Relaxed structures: Fm-3m LiBr(100) on I4/mmm Ba2ZrO4(001)

5 cells of LiBr(100) on 4 of Ba2ZrO4(001), with [031] along [010]; the film is strained by −2.8% and −2.8% in the plane and +2.2% along its normal. The learned potential PET-MAD placed the film on the substrate, for up to three pairs of terminations. DFT then relaxed up to 6 Å on each side of the interface, with the rest of the substrate held and the rest of the film rigid, and the same atoms of each slab alone.

The interface (24 Ba, 35 Br, 35 Li, 48 O and 12 Zr atoms), relaxed in r2SCAN+rVV10:
154
Lattice="8.3632 0 0 0 8.3632 0 0 0 51.2" pbc="T T F"
O 4.17 0.004 6.828
O 8.352 0.004 6.828
O 4.17 4.186 6.828
O 8.352 4.186 6.828
Ba 2.094 2.093 6.947
Ba 6.276 2.093 6.947
Ba 2.094 6.275 6.947
Ba 6.276 6.275 6.947
Zr 4.179 0.002 8.893
Zr 8.36 0.002 8.893
O 4.175 2.093 8.898
O 8.357 2.093 8.898
O 2.086 4.179 8.896
Zr 4.179 4.184 8.893
O 6.268 4.179 8.896
Zr 8.36 4.184 8.893
O 4.175 6.275 8.898
O 8.357 6.275 8.898
O 2.086 8.36 8.896
O 6.268 8.36 8.896
Ba 2.088 2.091 10.901
Ba 6.269 2.091 10.901
Ba 2.088 6.273 10.901
Ba 6.269 6.273 10.901
O 4.176 0.008 11.043
O 8.358 0.008 11.043
O 4.176 4.19 11.043
O 8.358 4.19 11.043
O 2.091 2.091 13.506
O 6.272 2.091 13.506
O 2.091 6.272 13.506
O 6.272 6.272 13.506
Ba 0 0 13.642
Ba 4.182 0 13.642
Ba 0 4.182 13.642
Ba 4.182 4.182 13.642
O 2.091 0 15.625
O 6.272 0 15.625
O 0 2.091 15.625
Zr 2.091 2.091 15.625
O 4.182 2.091 15.625
Zr 6.272 2.091 15.625
O 2.091 4.182 15.625
O 6.272 4.182 15.625
O 0 6.272 15.625
Zr 2.091 6.272 15.625
O 4.182 6.272 15.625
Zr 6.272 6.272 15.625
Ba 0 0 17.607
Ba 4.182 0 17.607
Ba 0 4.182 17.607
Ba 4.182 4.182 17.607
O 2.091 2.091 17.743
O 6.272 2.091 17.743
O 2.091 6.272 17.743
O 6.272 6.272 17.743
O 4.192 0.125 20.214
O 0.013 4.259 20.223
O 8.315 8.216 20.185
O 4.216 4.073 20.274
Ba 2.071 6.259 20.35
Ba 2.127 2.106 20.352
Ba 6.246 2.093 20.35
Ba 6.299 6.257 20.352
O 8.353 2.072 22.189
O 4.201 6.268 22.242
O 2.08 -0.001 22.271
Zr 8.358 8.357 22.303
Zr 4.176 0.011 22.355
Zr 0.016 4.166 22.373
O 2.118 4.185 22.367
Zr 4.197 4.188 22.389
O 6.283 4.169 22.434
O 6.262 8.358 22.373
O 4.189 2.104 22.535
O 8.357 6.253 22.454
Ba 2.027 2.008 24.345
Ba 2.092 6.321 24.291
Ba 6.218 6.371 24.33
O 0.011 0.118 24.359
Ba 6.43 2.087 24.361
O 0.088 3.894 24.404
O 4.065 8.167 24.391
O 4.204 4.425 24.549
Li 4.237 4.386 26.344
Br 6.764 4.024 27.543
Br 3.502 2.281 27.556
Br 1.871 5.715 27.611
Br 5.328 7.406 27.628
Br 0.219 0.749 27.698
Li 0.87 3.287 27.819
Li 2.833 8.16 27.844
Li 6.053 1.492 28.049
Li 7.753 6.577 27.968
Li 0.231 0.718 30.41
Li 5.22 7.31 30.416
Li 3.534 2.428 30.48
Br 1.014 3.232 30.475
Li 6.817 4.062 30.458
Br 4.379 4.869 30.542
Li 1.946 5.704 30.484
Br 7.757 6.545 30.521
Br 2.735 8.235 30.485
Br 6.048 1.526 30.553
Br 0.207 0.696 33.294
Li 6.061 1.532 33.294
Br 3.553 2.369 33.294
Li 1.044 3.205 33.294
Br 6.898 4.041 33.294
Li 4.389 4.878 33.294
Br 1.88 5.714 33.294
Li 7.734 6.55 33.294
Br 5.225 7.386 33.294
Li 2.716 8.223 33.294
Li 0.207 0.696 36.074
Br 6.061 1.532 36.074
Li 3.553 2.369 36.074
Br 1.044 3.205 36.074
Li 6.898 4.041 36.074
Br 4.389 4.878 36.074
Li 1.88 5.714 36.074
Br 7.734 6.55 36.074
Li 5.225 7.386 36.074
Br 2.716 8.223 36.074
Br 0.207 0.696 38.854
Li 6.061 1.532 38.854
Br 3.553 2.369 38.854
Li 1.044 3.205 38.854
Br 6.898 4.041 38.854
Li 4.389 4.878 38.854
Br 1.88 5.714 38.854
Li 7.734 6.55 38.854
Br 5.225 7.386 38.854
Li 2.716 8.223 38.854
Br 6.07 1.53 41.583
Br 1.052 3.202 41.583
Br 4.398 4.875 41.583
Br 7.743 6.547 41.583
Br 2.725 8.22 41.583
Li 0.223 0.699 41.681
Li 3.568 2.372 41.681
Li 6.913 4.044 41.681
Li 1.896 5.717 41.681
Li 5.241 7.39 41.681
Li 6.058 1.533 44.159
Li 1.04 3.205 44.159
Li 4.386 4.878 44.159
Li 7.731 6.551 44.159
Li 2.713 8.223 44.159
Br 0.203 0.693 44.419
Br 3.548 2.366 44.419
Br 6.893 4.039 44.419
Br 1.875 5.711 44.419
Br 5.22 7.384 44.419

The strained slab of Fm-3m LiBr(100) alone (35 Br and 35 Li atoms), relaxed in r2SCAN+rVV10:
70
Lattice="8.3632 0 0 0 8.3632 0 0 0 30.24" pbc="T T F"
Br 0.214 0.682 6.768
Br 3.56 2.359 6.764
Br 6.909 4.031 6.768
Br 1.892 5.703 6.766
Br 5.236 7.376 6.768
Li 6.068 1.522 7.035
Li 1.048 3.194 7.03
Li 4.399 4.867 7.036
Li 7.75 6.551 7.031
Li 2.729 8.209 7.035
Li 0.219 0.687 9.499
Li 3.562 2.358 9.487
Li 6.905 4.031 9.487
Li 1.893 5.705 9.485
Li 5.242 7.377 9.489
Br 6.069 1.518 9.613
Br 1.051 3.193 9.613
Br 4.396 4.864 9.612
Br 7.744 6.538 9.613
Br 2.723 8.212 9.612
Br 0.213 0.685 12.35
Li 6.067 1.522 12.35
Br 3.558 2.358 12.35
Li 1.049 3.195 12.35
Br 6.904 4.031 12.35
Li 4.395 4.867 12.35
Br 1.886 5.704 12.35
Li 7.74 6.54 12.35
Br 5.231 7.376 12.35
Li 2.722 8.212 12.35
Li 0.213 0.685 15.13
Br 6.067 1.522 15.13
Li 3.558 2.358 15.13
Br 1.049 3.195 15.13
Li 6.904 4.031 15.13
Br 4.395 4.867 15.13
Li 1.886 5.704 15.13
Br 7.74 6.54 15.13
Li 5.231 7.376 15.13
Br 2.722 8.212 15.13
Br 0.213 0.685 17.91
Li 6.067 1.522 17.91
Br 3.558 2.358 17.91
Li 1.049 3.195 17.91
Br 6.904 4.031 17.91
Li 4.395 4.867 17.91
Br 1.886 5.704 17.91
Li 7.74 6.54 17.91
Br 5.231 7.376 17.91
Li 2.722 8.212 17.91
Br 6.076 1.519 20.64
Br 1.058 3.192 20.64
Br 4.404 4.864 20.64
Br 7.749 6.537 20.64
Br 2.731 8.21 20.64
Li 0.229 0.689 20.737
Li 3.574 2.361 20.737
Li 6.919 4.034 20.737
Li 1.901 5.707 20.737
Li 5.247 7.379 20.737
Li 6.064 1.522 23.215
Li 1.046 3.195 23.215
Li 4.391 4.867 23.215
Li 7.737 6.54 23.215
Li 2.719 8.213 23.215
Br 0.208 0.683 23.476
Br 3.554 2.356 23.476
Br 6.899 4.028 23.476
Br 1.881 5.701 23.476
Br 5.226 7.374 23.476
